Relaxed structures from a DFT study of a free-standing (101) film of 12 cation layers cut from polar orthorhombic (Pca21) ZrO2; polar axis c, bare, faces named by its polarization as cut

They can include metastable forms, forms that only their symmetry keeps from distorting, and reference structures, such as a clean host or a free molecule. Many lattices were held, and may come from another functional. Learned potentials proposed many of the starting structures, and made any amorphous part.

A film (48 O and 24 Zr atoms), relaxed in r2SCAN+rVV10:
72
Lattice="5.0622 0 0 0 7.3253 0 0 0 35.3" pbc="T T F"
O 1.979 5.817 7.022
O 4.576 2.836 7.288
Zr 1.092 0.067 7.791
O 1.975 1.98 7.767
Zr 0.984 4.09 7.777
O 4.762 5.717 7.88
Zr 3.607 2.301 8.971
O 4.64 0.555 9.149
O 2.434 4.187 9.283
O 2.121 7.143 9.499
Zr 3.752 5.832 9.595
O 4.999 3.821 9.682
O 2.662 2.15 10.963
O 5.011 6.083 11.143
Zr 1.389 3.763 11.255
Zr 1.353 0.271 11.417
O 2.53 5.54 11.533
O 0.227 1.931 11.593
O 0.094 4.089 12.899
O 2.676 0.397 12.961
Zr 3.932 2.048 13.098
Zr 3.916 5.7 13.096
O 2.599 3.603 13.233
O 0.137 0.009 13.326
O 2.61 5.805 14.722
O 0.084 2.206 14.75
Zr 1.369 3.827 14.906
Zr 1.402 0.152 14.961
O 2.614 1.812 15.136
O 0.084 5.447 15.113
O 0.095 0.307 16.553
O 2.622 3.973 16.56
Zr 3.911 1.955 16.743
Zr 3.894 5.595 16.743
O 0.09 3.597 16.941
O 2.623 7.227 16.915
O 2.621 2.079 18.36
O 0.094 5.774 18.386
Zr 1.364 0.083 18.559
Zr 1.38 3.723 18.558
O 0.09 1.703 18.742
O 2.627 5.368 18.748
O 2.618 0.228 20.188
O 0.082 3.863 20.165
Zr 3.934 5.525 20.34
Zr 3.9 1.851 20.395
O 2.615 3.469 20.552
O 0.081 7.195 20.579
O 2.671 5.665 21.976
O 0.071 2.07 22.069
Zr 1.401 3.625 22.204
Zr 1.386 7.3 22.205
O 0.147 5.276 22.341
O 2.628 1.583 22.401
O 2.759 3.74 23.709
O 0.001 0.132 23.767
Zr 3.886 5.399 23.883
Zr 3.921 1.907 24.048
O 2.483 6.915 24.159
O 0.131 3.52 24.338
O 2.469 1.848 25.619
Zr 1.223 7.165 25.706
O 4.652 5.854 25.8
O 4.966 1.483 26.019
O 2.107 5.117 26.154
Zr 1.077 3.369 26.332
O 2.232 7.278 27.422
Zr 3.516 1.58 27.525
O 4.503 3.69 27.531
Zr 3.625 5.607 27.508
O 2.042 2.83 28.013
O 4.514 7.18 28.278

A film (48 O and 24 Zr atoms), relaxed in r2SCAN+rVV10:
72
Lattice="5.0622 0 0 0 7.3253 0 0 0 35.2" pbc="T T F"
O 1.98 5.815 6.977
O 4.581 2.825 7.25
Zr 1.094 0.065 7.746
O 1.979 1.977 7.727
Zr 0.984 4.086 7.735
O 4.762 5.716 7.834
Zr 3.609 2.294 8.933
O 4.65 0.551 9.117
O 2.435 4.184 9.239
O 2.129 7.144 9.452
O 4.999 3.819 9.638
Zr 3.755 5.827 9.551
O 2.662 2.152 10.922
O 5.019 6.071 11.097
Zr 1.387 3.766 11.212
Zr 1.349 0.271 11.366
O 0.227 1.933 11.549
O 2.534 5.541 11.486
O 2.67 0.396 12.913
O 0.094 4.088 12.857
Zr 3.927 2.046 13.051
Zr 3.914 5.698 13.051
O 2.599 3.607 13.187
O 0.132 0.009 13.275
O 0.086 2.203 14.701
O 2.61 5.807 14.677
Zr 1.399 0.154 14.909
Zr 1.365 3.828 14.86
O 2.615 1.813 15.084
O 0.085 5.452 15.064
O 0.096 0.31 16.506
O 2.623 3.973 16.51
Zr 3.911 1.957 16.692
Zr 3.891 5.598 16.693
O 0.092 3.599 16.887
O 2.624 7.234 16.865
O 2.624 2.084 18.312
O 0.094 5.775 18.335
Zr 1.361 0.086 18.507
Zr 1.379 3.727 18.507
O 0.093 1.711 18.69
O 2.627 5.373 18.694
O 2.617 0.231 20.135
O 0.083 3.87 20.115
Zr 3.896 1.857 20.339
Zr 3.93 5.531 20.291
O 2.614 3.479 20.498
O 0.079 7.201 20.522
O 2.662 5.673 21.923
O 0.069 2.075 22.013
Zr 1.395 3.636 22.147
Zr 1.383 7.311 22.15
O 2.626 1.593 22.341
O 0.138 5.286 22.288
O 0.001 0.141 23.713
O 2.755 3.748 23.652
Zr 3.879 5.408 23.832
Zr 3.916 1.914 23.989
O 2.486 6.934 24.102
O 0.128 3.528 24.279
O 2.465 1.859 25.562
Zr 1.221 7.177 25.649
O 4.656 5.862 25.747
O 4.963 1.495 25.962
O 2.113 5.13 26.085
Zr 1.076 3.385 26.267
O 2.228 7.29 27.367
Zr 3.513 1.593 27.466
O 4.505 3.702 27.47
Zr 3.622 5.616 27.453
O 2.046 2.854 27.95
O 4.509 7.19 28.223
